Relaxed structures from a DFT study of the etch step *NH + HF(g) → F (on 1 Si) + *NH-H (HF splitting its H-F bond; once the site has reacted with 1 HF) on bare β-Si3N4(10-10)

They can include metastable forms, forms that only their symmetry keeps from distorting, and reference structures, such as a clean host or a free molecule. Many lattices were held, and may come from another functional. Learned potentials proposed many of the starting structures, and made any amorphous part.

A slab (1 F, 13 H, 48 N and 36 Si atoms), relaxed in r2SCAN+rVV10 with the first 48 atoms held:
98
Lattice="11.5584 0 0 -1.5723 11.451 0 0 0 20" pbc="T T F"
H 10.957 0.417 6
H 8.768 2.325 6
H 6.58 4.234 6
H 4.391 6.142 6
H 2.203 8.051 6
H 0.014 9.96 6
H 4.838 0.961 7.159
H 2.649 2.869 7.159
H 0.461 4.778 7.159
H 9.831 6.686 7.159
H 7.642 8.595 7.159
H 5.454 10.504 7.159
Si 10.872 0.317 7.477
Si 8.683 2.225 7.477
Si 6.495 4.134 7.477
Si 4.306 6.042 7.477
Si 2.118 7.951 7.477
Si -0.071 9.859 7.477
N 5.232 0.477 7.955
N 9.247 0.663 7.975
N 3.044 2.386 7.955
N 7.058 2.571 7.975
N 0.855 4.294 7.955
N 4.87 4.48 7.975
N 10.225 6.203 7.955
N 2.681 6.388 7.975
N 8.037 8.111 7.955
N 0.493 8.297 7.975
N 5.848 10.02 7.955
N 9.863 10.205 7.975
N 0.355 1.511 8.179
N 9.725 3.42 8.179
N 7.536 5.328 8.179
N 5.348 7.237 8.179
N 3.159 9.145 8.179
N 0.971 11.054 8.179
Si 1.998 1.187 8.629
Si -0.191 3.095 8.629
Si 9.18 5.003 8.629
Si 6.991 6.912 8.629
Si 4.803 8.82 8.629
Si 2.614 10.729 8.629
Si 6.138 1.516 8.997
Si 3.95 3.425 8.997
Si 1.761 5.333 8.997
Si -0.427 7.242 8.997
Si 8.943 9.15 8.997
Si 6.754 11.059 8.997
N 7.303 0.627 9.923
N 5.06 2.51 9.912
N 2.901 4.432 9.921
N 0.696 6.339 9.923
N 10.071 8.232 9.91
N 7.894 10.19 9.924
N -0.03 3.251 10.329
N 7.103 7.03 10.364
N 4.886 8.89 10.389
N 2.744 10.835 10.363
N 1.945 1.095 10.46
N 9.118 4.919 10.459
Si 6.201 8.181 11.349
Si 4.003 10.097 11.349
Si 3.423 0.515 11.393
Si 1.104 2.457 11.384
Si 10.582 4.27 11.382
Si 8.342 6.302 11.393
Si 7.292 0.729 11.659
Si 5.165 2.602 11.667
Si 2.938 4.468 11.68
Si 0.743 6.377 11.683
Si 10.154 8.334 11.665
Si 8.009 10.186 11.66
Si 8.05 3.659 11.825
Si -0.735 11.323 11.825
N 6.912 2.428 11.91
N 9.745 10.04 11.911
N 4.663 4.256 12.05
N 2.481 6.156 12.031
Si 3.561 7.38 12.141
N 0.303 8.056 12.051
N 0.105 1.302 12.281
N 9.568 3.125 12.276
N 7.355 5.129 12.333
Si 5.743 5.456 12.264
N 5.178 7.022 12.333
N 2.988 8.932 12.332
Si 1.358 9.279 12.264
N 0.816 10.83 12.329
N 8.992 0.365 12.353
N 4.232 1.494 12.38
N 2.005 3.355 12.375
N -0.215 5.285 12.379
N 9.201 7.242 12.376
N 7.029 9.118 12.377
N 4.815 11.049 12.377
Si 10.123 1.65 12.874
H 7.04 11.385 13.216
F 10.032 1.544 14.446

A slab (1 F, 13 H, 48 N and 36 Si atoms), relaxed in r2SCAN+rVV10 with the first 48 atoms held:
98
Lattice="11.5584 0 0 -1.5723 11.451 0 0 0 20" pbc="T T F"
H 10.957 0.417 6
H 8.768 2.325 6
H 6.58 4.234 6
H 4.391 6.142 6
H 2.203 8.051 6
H 0.014 9.96 6
H 4.838 0.961 7.159
H 2.649 2.869 7.159
H 0.461 4.778 7.159
H 9.831 6.686 7.159
H 7.642 8.595 7.159
H 5.454 10.504 7.159
Si 10.872 0.317 7.477
Si 8.683 2.225 7.477
Si 6.495 4.134 7.477
Si 4.306 6.042 7.477
Si 2.118 7.951 7.477
Si -0.071 9.859 7.477
N 5.232 0.477 7.955
N 9.247 0.663 7.975
N 3.044 2.386 7.955
N 7.058 2.571 7.975
N 0.855 4.294 7.955
N 4.87 4.48 7.975
N 10.225 6.203 7.955
N 2.681 6.388 7.975
N 8.037 8.111 7.955
N 0.493 8.297 7.975
N 5.848 10.02 7.955
N 9.863 10.205 7.975
N 0.355 1.511 8.179
N 9.725 3.42 8.179
N 7.536 5.328 8.179
N 5.348 7.237 8.179
N 3.159 9.145 8.179
N 0.971 11.054 8.179
Si 1.998 1.187 8.629
Si -0.191 3.095 8.629
Si 9.18 5.003 8.629
Si 6.991 6.912 8.629
Si 4.803 8.82 8.629
Si 2.614 10.729 8.629
Si 6.138 1.516 8.997
Si 3.95 3.425 8.997
Si 1.761 5.333 8.997
Si -0.427 7.242 8.997
Si 8.943 9.15 8.997
Si 6.754 11.059 8.997
N 7.265 0.592 9.908
N 5.074 2.526 9.9
N 2.905 4.431 9.897
N 0.689 6.335 9.898
N 10.079 8.239 9.895
N 7.862 10.144 9.906
N -0.027 3.248 10.359
N 7.142 7.066 10.363
N 2.775 10.87 10.355
N 1.985 1.139 10.47
N 9.161 4.959 10.472
N 4.724 8.746 10.501
Si 3.452 0.521 11.42
Si 1.216 2.54 11.398
Si 10.674 4.395 11.399
Si 8.404 6.37 11.4
Si 6.294 8.192 11.419
Si 4.006 10.219 11.364
Si 5.219 2.645 11.644
Si 3.015 4.595 11.637
Si 0.846 6.518 11.643
Si 10.249 8.407 11.638
Si 7.399 0.765 11.654
Si 8.042 10.285 11.651
Si 8.1 3.741 11.825
N 2.618 6.335 11.831
Si 3.746 7.565 11.774
Si -0.643 11.361 11.842
N 6.986 2.482 11.863
N 9.792 10.116 11.859
N 9.114 0.501 12.003
N 4.734 4.319 12.002
N 0.409 8.177 11.982
Si 10.179 1.706 12.294
Si 5.799 5.515 12.307
N 0.233 1.374 12.355
N 4.292 1.53 12.361
N 9.636 3.263 12.355
N 2.088 3.489 12.368
N 7.418 5.198 12.362
N -0.076 5.394 12.367
N 5.255 7.077 12.373
N 9.279 7.319 12.359
N 7.075 9.206 12.388
N 0.874 10.877 12.367
N 4.895 11.095 12.381
N 3.082 9.049 12.521
Si 1.307 9.308 12.827
H 3.563 9.223 13.415
F 1.278 9.134 14.398

A slab (1 F, 13 H, 48 N and 36 Si atoms), relaxed in r2SCAN+rVV10 with the first 48 atoms held:
98
Lattice="11.5584 0 0 -1.5723 11.451 0 0 0 22.5" pbc="T T F"
H 10.957 0.417 6
H 8.768 2.325 6
H 6.58 4.234 6
H 4.391 6.142 6
H 2.203 8.051 6
H 0.014 9.96 6
H 4.838 0.961 7.159
H 2.649 2.869 7.159
H 0.461 4.778 7.159
H 9.831 6.686 7.159
H 7.642 8.595 7.159
H 5.454 10.504 7.159
Si 10.872 0.317 7.477
Si 8.683 2.225 7.477
Si 6.495 4.134 7.477
Si 4.306 6.042 7.477
Si 2.118 7.951 7.477
Si -0.071 9.859 7.477
N 5.232 0.477 7.955
N 9.247 0.663 7.975
N 3.044 2.386 7.955
N 7.058 2.571 7.975
N 0.855 4.294 7.955
N 4.87 4.48 7.975
N 10.225 6.203 7.955
N 2.681 6.388 7.975
N 8.037 8.111 7.955
N 0.493 8.297 7.975
N 5.848 10.02 7.955
N 9.863 10.205 7.975
N 0.355 1.511 8.179
N 9.725 3.42 8.179
N 7.536 5.328 8.179
N 5.348 7.237 8.179
N 3.159 9.145 8.179
N 0.971 11.054 8.179
Si 1.998 1.187 8.629
Si -0.191 3.095 8.629
Si 9.18 5.003 8.629
Si 6.991 6.912 8.629
Si 4.803 8.82 8.629
Si 2.614 10.729 8.629
Si 6.138 1.516 8.997
Si 3.95 3.425 8.997
Si 1.761 5.333 8.997
Si -0.427 7.242 8.997
Si 8.943 9.15 8.997
Si 6.754 11.059 8.997
N 7.303 0.628 9.923
N 5.06 2.51 9.911
N 2.901 4.432 9.921
N 0.697 6.339 9.923
N 10.071 8.232 9.909
N 7.894 10.19 9.924
N -0.03 3.252 10.329
N 7.103 7.03 10.364
N 4.89 8.895 10.387
N 2.744 10.835 10.363
N 1.945 1.095 10.46
N 9.117 4.918 10.46
Si 6.2 8.184 11.348
Si 4.005 10.098 11.348
Si 3.424 0.516 11.393
Si 1.105 2.457 11.383
Si 10.583 4.271 11.383
Si 8.342 6.304 11.395
Si 7.292 0.731 11.659
Si 5.167 2.604 11.666
Si 2.939 4.468 11.679
Si 0.743 6.378 11.682
Si 10.154 8.335 11.664
Si 8.009 10.186 11.659
Si 8.052 3.662 11.822
Si -0.734 11.323 11.825
N 6.914 2.431 11.908
N 9.745 10.041 11.91
N 4.664 4.257 12.047
N 2.48 6.155 12.033
N 0.304 8.058 12.047
Si 3.559 7.378 12.15
N 0.106 1.302 12.28
N 9.568 3.126 12.275
N 7.355 5.13 12.333
Si 5.744 5.458 12.261
N 5.177 7.023 12.332
N 2.988 8.932 12.331
Si 1.359 9.28 12.261
N 0.817 10.831 12.33
N 8.992 0.366 12.351
N 4.235 1.495 12.379
N 2.007 3.353 12.375
N -0.215 5.286 12.379
N 9.201 7.245 12.377
N 7.028 9.12 12.377
N 4.815 11.051 12.377
Si 10.123 1.65 12.873
H 7.041 11.386 13.215
F 10.031 1.543 14.444

A slab (2 F, 14 H, 48 N and 36 Si atoms), relaxed in r2SCAN+rVV10 with the first 48 atoms held:
100
Lattice="11.5584 0 0 -1.5723 11.451 0 0 0 22.5" pbc="T T F"
H 10.957 0.417 6
H 8.768 2.325 6
H 6.58 4.234 6
H 4.391 6.142 6
H 2.203 8.051 6
H 0.014 9.96 6
H 4.838 0.961 7.159
H 2.649 2.869 7.159
H 0.461 4.778 7.159
H 9.831 6.686 7.159
H 7.642 8.595 7.159
H 5.454 10.504 7.159
Si 10.872 0.317 7.477
Si 8.683 2.225 7.477
Si 6.495 4.134 7.477
Si 4.306 6.042 7.477
Si 2.118 7.951 7.477
Si -0.071 9.859 7.477
N 5.232 0.477 7.955
N 9.247 0.663 7.975
N 3.044 2.386 7.955
N 7.058 2.571 7.975
N 0.855 4.294 7.955
N 4.87 4.48 7.975
N 10.225 6.203 7.955
N 2.681 6.388 7.975
N 8.037 8.111 7.955
N 0.493 8.297 7.975
N 5.848 10.02 7.955
N 9.863 10.205 7.975
N 0.355 1.511 8.179
N 9.725 3.42 8.179
N 7.536 5.328 8.179
N 5.348 7.237 8.179
N 3.159 9.145 8.179
N 0.971 11.054 8.179
Si 1.998 1.187 8.629
Si -0.191 3.095 8.629
Si 9.18 5.003 8.629
Si 6.991 6.912 8.629
Si 4.803 8.82 8.629
Si 2.614 10.729 8.629
Si 6.138 1.516 8.997
Si 3.95 3.425 8.997
Si 1.761 5.333 8.997
Si -0.427 7.242 8.997
Si 8.943 9.15 8.997
Si 6.754 11.059 8.997
N 7.306 0.629 9.928
N 5.062 2.511 9.912
N 2.903 4.434 9.921
N 0.699 6.342 9.923
N 10.071 8.233 9.909
N 7.883 10.177 9.929
N -0.031 3.252 10.328
N 7.108 7.037 10.364
N 4.89 8.893 10.382
N 2.737 10.832 10.36
N 1.945 1.094 10.459
N 9.127 4.934 10.451
Si 6.184 8.168 11.33
Si 3.996 10.095 11.34
Si 3.42 0.513 11.392
Si 1.101 2.455 11.383
Si 10.576 4.271 11.377
Si 8.348 6.298 11.389
Si 7.304 0.717 11.677
Si 5.164 2.595 11.669
Si 2.937 4.463 11.68
Si 0.739 6.375 11.683
Si 10.151 8.334 11.665
Si 8.02 10.225 11.654
Si 8.041 3.646 11.85
Si -0.734 11.325 11.831
N 6.907 2.418 11.923
N 9.744 10.042 11.907
N 2.477 6.149 12.039
N 4.662 4.252 12.053
N 0.298 8.054 12.052
Si 3.552 7.372 12.165
N 0.105 1.302 12.279
N 9.566 3.126 12.268
N 7.353 5.128 12.326
Si 5.74 5.451 12.273
N 5.178 7.024 12.334
N 2.983 8.926 12.325
Si 1.354 9.275 12.266
N 0.816 10.827 12.328
N 8.997 0.368 12.36
N 4.23 1.488 12.381
N 2.004 3.35 12.374
N -0.223 5.285 12.376
N 9.183 7.255 12.375
N 7.028 9.121 12.354
N 4.814 11.032 12.368
Si 10.121 1.649 12.878
H 7.101 11.379 13.299
H 6.837 9.634 13.673
F 10.05 1.587 14.446
F 6.908 10.318 14.461

A slab (2 F, 14 H, 48 N and 36 Si atoms), relaxed in r2SCAN+rVV10 with the first 48 atoms held:
100
Lattice="11.5584 0 0 -1.5723 11.451 0 0 0 22.5" pbc="T T F"
H 10.957 0.417 6
H 8.768 2.325 6
H 6.58 4.234 6
H 4.391 6.142 6
H 2.203 8.051 6
H 0.014 9.96 6
H 4.838 0.961 7.159
H 2.649 2.869 7.159
H 0.461 4.778 7.159
H 9.831 6.686 7.159
H 7.642 8.595 7.159
H 5.454 10.504 7.159
Si 10.872 0.317 7.477
Si 8.683 2.225 7.477
Si 6.495 4.134 7.477
Si 4.306 6.042 7.477
Si 2.118 7.951 7.477
Si -0.071 9.859 7.477
N 5.232 0.477 7.955
N 9.247 0.663 7.975
N 3.044 2.386 7.955
N 7.058 2.571 7.975
N 0.855 4.294 7.955
N 4.87 4.48 7.975
N 10.225 6.203 7.955
N 2.681 6.388 7.975
N 8.037 8.111 7.955
N 0.493 8.297 7.975
N 5.848 10.02 7.955
N 9.863 10.205 7.975
N 0.355 1.511 8.179
N 9.725 3.42 8.179
N 7.536 5.328 8.179
N 5.348 7.237 8.179
N 3.159 9.145 8.179
N 0.971 11.054 8.179
Si 1.998 1.187 8.629
Si -0.191 3.095 8.629
Si 9.18 5.003 8.629
Si 6.991 6.912 8.629
Si 4.803 8.82 8.629
Si 2.614 10.729 8.629
Si 6.138 1.516 8.997
Si 3.95 3.425 8.997
Si 1.761 5.333 8.997
Si -0.427 7.242 8.997
Si 8.943 9.15 8.997
Si 6.754 11.059 8.997
N 7.278 0.61 9.905
N 5.08 2.524 9.911
N 2.908 4.432 9.899
N 0.698 6.347 9.901
N 10.081 8.252 9.91
N 7.877 10.16 9.907
N -0.039 3.241 10.347
N 7.136 7.034 10.367
N 2.741 10.867 10.367
N 1.968 1.158 10.462
N 9.177 4.948 10.463
N 4.772 8.764 10.468
Si 3.42 0.56 11.395
Si 1.176 2.514 11.38
Si 10.629 4.348 11.379
Si 8.387 6.307 11.396
Si 6.249 8.159 11.399
Si 3.971 10.144 11.4
Si 7.296 0.737 11.632
H 9.667 1.142 11.649
Si 2.995 4.559 11.646
Si 0.828 6.447 11.649
Si 8.015 10.192 11.634
Si 5.203 2.637 11.663
Si 10.184 8.375 11.661
Si 3.684 7.521 11.846
N 6.974 2.442 11.932
N 2.582 6.272 11.881
N 9.749 10.101 11.932
N 9.04 0.425 12.027
Si 8.128 3.656 12.014
N 4.714 4.292 12.023
N 0.333 8.113 12.023
Si -0.75 11.398 12.016
Si 5.787 5.486 12.3
Si 1.381 9.328 12.3
N 4.269 1.524 12.37
N 2.055 3.456 12.355
N 7.404 5.15 12.38
N -0.12 5.35 12.357
N 5.227 7.041 12.353
N 9.225 7.282 12.368
N 2.998 8.984 12.355
N 7.037 9.159 12.389
N 0.829 10.883 12.378
N 4.853 11.065 12.388
N 0.219 1.44 12.476
N 9.69 3.254 12.472
H 9.093 0.49 13.052
Si 10.743 2.359 13.51
F 9.874 1.358 14.403
F -0.063 3.226 14.562

A slab (2 F, 14 H, 48 N and 36 Si atoms), relaxed in r2SCAN+rVV10 with the first 48 atoms held:
100
Lattice="11.5584 0 0 -1.5723 11.451 0 0 0 22.5" pbc="T T F"
H 10.957 0.417 6
H 8.768 2.325 6
H 6.58 4.234 6
H 4.391 6.142 6
H 2.203 8.051 6
H 0.014 9.96 6
H 4.838 0.961 7.159
H 2.649 2.869 7.159
H 0.461 4.778 7.159
H 9.831 6.686 7.159
H 7.642 8.595 7.159
H 5.454 10.504 7.159
Si 10.872 0.317 7.477
Si 8.683 2.225 7.477
Si 6.495 4.134 7.477
Si 4.306 6.042 7.477
Si 2.118 7.951 7.477
Si -0.071 9.859 7.477
N 5.232 0.477 7.955
N 9.247 0.663 7.975
N 3.044 2.386 7.955
N 7.058 2.571 7.975
N 0.855 4.294 7.955
N 4.87 4.48 7.975
N 10.225 6.203 7.955
N 2.681 6.388 7.975
N 8.037 8.111 7.955
N 0.493 8.297 7.975
N 5.848 10.02 7.955
N 9.863 10.205 7.975
N 0.355 1.511 8.179
N 9.725 3.42 8.179
N 7.536 5.328 8.179
N 5.348 7.237 8.179
N 3.159 9.145 8.179
N 0.971 11.054 8.179
Si 1.998 1.187 8.629
Si -0.191 3.095 8.629
Si 9.18 5.003 8.629
Si 6.991 6.912 8.629
Si 4.803 8.82 8.629
Si 2.614 10.729 8.629
Si 6.138 1.516 8.997
Si 3.95 3.425 8.997
Si 1.761 5.333 8.997
Si -0.427 7.242 8.997
Si 8.943 9.15 8.997
Si 6.754 11.059 8.997
N 7.261 0.593 9.926
N 5.066 2.517 9.913
N 2.91 4.443 9.92
N 0.711 6.352 9.922
N 10.074 8.236 9.91
N 7.848 10.119 9.932
N -0.029 3.259 10.335
N 9.159 4.971 10.444
N 7.122 7.045 10.364
N 4.907 8.917 10.374
N 2.75 10.851 10.362
N 1.959 1.114 10.461
Si 6.186 8.167 11.286
Si 4.006 10.116 11.318
Si 3.428 0.538 11.394
Si 1.109 2.475 11.4
Si 10.585 4.291 11.388
Si 8.379 6.308 11.39
Si 8.043 10.353 11.644
Si 7.406 0.732 11.676
Si 5.19 2.604 11.666
Si 2.956 4.485 11.676
Si 0.756 6.4 11.679
Si 10.156 8.365 11.661
N 6.929 2.42 11.929
Si 8.057 3.65 11.908
N 9.755 10.076 11.897
Si -0.718 11.359 11.852
N 4.686 4.273 12.043
N 2.5 6.176 12.044
N 0.31 8.081 12.045
N 9.08 0.471 12.088
Si 3.569 7.397 12.214
N 0.144 1.333 12.324
N 9.589 3.176 12.321
N 7.374 5.148 12.336
Si 5.763 5.473 12.265
N 5.206 7.055 12.335
N 3.003 8.958 12.32
N 7.048 9.165 12.314
Si 1.368 9.301 12.262
N 0.833 10.851 12.336
N 4.265 1.491 12.383
N 2.026 3.377 12.375
N -0.212 5.321 12.374
N 9.168 7.305 12.381
N 4.865 11.034 12.361
Si 10.098 1.625 12.829
H 6.69 9.253 13.271
H 5.065 10.338 13.605
F 9.988 1.508 14.399
F 5.266 9.659 14.36

A slab (2 F, 14 H, 48 N and 36 Si atoms), relaxed in r2SCAN+rVV10 with the first 48 atoms held:
100
Lattice="11.5584 0 0 -1.5723 11.451 0 0 0 22.5" pbc="T T F"
H 10.957 0.417 6
H 8.768 2.325 6
H 6.58 4.234 6
H 4.391 6.142 6
H 2.203 8.051 6
H 0.014 9.96 6
H 4.838 0.961 7.159
H 2.649 2.869 7.159
H 0.461 4.778 7.159
H 9.831 6.686 7.159
H 7.642 8.595 7.159
H 5.454 10.504 7.159
Si 10.872 0.317 7.477
Si 8.683 2.225 7.477
Si 6.495 4.134 7.477
Si 4.306 6.042 7.477
Si 2.118 7.951 7.477
Si -0.071 9.859 7.477
N 5.232 0.477 7.955
N 9.247 0.663 7.975
N 3.044 2.386 7.955
N 7.058 2.571 7.975
N 0.855 4.294 7.955
N 4.87 4.48 7.975
N 10.225 6.203 7.955
N 2.681 6.388 7.975
N 8.037 8.111 7.955
N 0.493 8.297 7.975
N 5.848 10.02 7.955
N 9.863 10.205 7.975
N 0.355 1.511 8.179
N 9.725 3.42 8.179
N 7.536 5.328 8.179
N 5.348 7.237 8.179
N 3.159 9.145 8.179
N 0.971 11.054 8.179
Si 1.998 1.187 8.629
Si -0.191 3.095 8.629
Si 9.18 5.003 8.629
Si 6.991 6.912 8.629
Si 4.803 8.82 8.629
Si 2.614 10.729 8.629
Si 6.138 1.516 8.997
Si 3.95 3.425 8.997
Si 1.761 5.333 8.997
Si -0.427 7.242 8.997
Si 8.943 9.15 8.997
Si 6.754 11.059 8.997
N 7.099 0.431 9.943
N 5.1 2.539 9.94
N 2.894 4.441 9.89
N 0.712 6.352 9.93
N 10.061 8.238 9.915
N 7.888 10.148 9.925
N 9.331 5.115 10.347
N 4.995 9.083 10.341
N 2.133 1.233 10.408
N -0.032 3.198 10.362
N 2.872 10.929 10.355
N 6.907 6.838 10.48
Si 4.543 10.69 10.85
Si 3.412 0.459 11.332
Si 10.537 4.28 11.341
Si 1.207 2.46 11.376
Si 8.438 6.204 11.38
Si 6.102 8.262 11.411
Si 5.147 2.794 11.641
Si 2.986 4.557 11.629
Si 0.739 6.369 11.701
Si 10.141 8.324 11.671
Si 7.993 10.281 11.688
Si 5.868 5.675 11.759
H 8.307 0.712 11.876
N 4.73 4.441 11.857
N 9.72 10.006 12.013
N 9.251 0.444 12.138
N 2.469 6.168 12.055
N 0.275 8.057 12.064
Si -0.771 11.251 12.137
N 9.495 3.152 12.325
N 2.244 3.294 12.321
N 7.38 5.072 12.263
N 5.124 7.095 12.313
N 0.855 10.812 12.329
N 0.254 1.34 12.389
N 4.407 1.415 12.354
N -0.182 5.215 12.373
N 9.119 7.277 12.367
N 6.928 9.251 12.388
N 6.638 2.431 12.529
Si 7.891 3.51 12.463
Si 3.487 7.4 12.477
Si 1.39 9.206 12.462
N 4.782 10.977 12.513
Si 10.175 1.642 12.84
N 2.898 8.846 12.92
H 5.522 10.368 12.908
Si 5.857 0.972 13.159
F 10.099 1.635 14.425
F 5.909 1.002 14.728
